Relaxed structures: Fm-3m CaTe(100) on I4/mmm Ca4Sb2O(001)

1 cell of CaTe(100) on 1 of Ca4Sb2O(001), with [01-1] along [010]; the film is strained by +4.0% and +4.0% in the plane and −1.3% along its normal. The learned potential PET-MAD placed the film on the substrate, for up to three pairs of terminations. DFT then relaxed up to 6 Å on each side of the interface, with the rest of the substrate held and the rest of the film rigid, and the same atoms of each slab alone.

The interface (18 Ca, 3 O, 6 Sb and 6 Te atoms), relaxed in r2SCAN+rVV10:
33
Lattice="4.679 0 0 0 4.679 0 0 0 53.76" pbc="T T F"
Ca 0 0 6.837
Sb 2.336 2.341 7.073
O 0 4.677 9.306
Ca 0.001 2.338 9.363
Ca 2.338 4.676 9.362
Sb 2.339 2.339 11.63
Ca 0 0 12.052
Ca 2.339 2.339 14.806
Sb 0 0 15.228
Ca 2.339 0 17.492
Ca 0 2.339 17.492
O 2.339 2.339 17.492
Sb 0 0 19.756
Ca 2.339 2.339 20.179
Ca 0 0 22.933
Sb 2.339 2.339 23.355
Ca 4.678 2.338 25.604
O 0.001 4.677 25.61
Ca 2.34 4.677 25.602
Sb 2.339 2.34 27.883
Ca 0.004 4.676 28.189
Ca 2.344 2.347 31.145
Te 0 0.006 31.242
Ca 0.004 0.007 34.345
Te 2.34 2.347 34.311
Te 0 0.009 37.46
Ca 2.339 2.349 37.46
Ca 0 0.009 40.598
Te 2.339 2.349 40.598
Te 0 0.008 43.718
Ca 2.349 2.353 43.763
Ca 0.006 0.007 46.773
Te 2.342 2.346 46.923

The strained slab of Fm-3m CaTe(100) alone (6 Ca and 6 Te atoms), relaxed in r2SCAN+rVV10:
12
Lattice="4.679 0 0 0 4.679 0 0 0 28.8" pbc="T T F"
Te 0.002 0.008 6.488
Ca 2.343 2.35 6.662
Ca 0.002 0.008 9.658
Te 2.341 2.348 9.715
Te 0 0.009 12.828
Ca 2.339 2.349 12.828
Ca 0 0.009 15.966
Te 2.339 2.349 15.966
Te 0 0.008 19.086
Ca 2.349 2.353 19.131
Ca 0.006 0.007 22.141
Te 2.342 2.346 22.291
